Relaxed structures from a DFT study of the gas-phase silylation Ni(CH2CHCH2)2 + SiH4 → Ni(CH2CHCH2)(SiH3) + CH3CHCH2

They can include metastable forms and fragments. Learned potentials proposed many of the starting structures.

The products' complex (6 C, 14 H, 1 Ni and 1 Si atoms, singlet), relaxed in ωB97X-D3(BJ):
22
pbc="F F F"
Ni -0.177 0.318 -0.104
C 0.38 2.218 -0.198
H -0.39 2.703 -0.809
H 0.724 2.833 0.64
C 1.336 1.371 -0.844
H 2.299 1.191 -0.351
C 0.926 0.499 -1.85
H 0.084 0.761 -2.503
H 1.609 -0.263 -2.232
C 0.864 -2.415 -0.127
H 1.685 -2.234 -0.837
H 0.653 -3.499 -0.136
C -0.38 -1.633 -0.484
H -0.74 -1.753 -1.512
C -1.302 -1.224 0.488
H -2.348 -1.048 0.222
H -1.139 -1.482 1.54
Si -1.162 1.274 1.672
H -0.146 1.307 2.77
H -1.661 2.677 1.528
H -2.339 0.553 2.248
H 1.222 -2.155 0.881
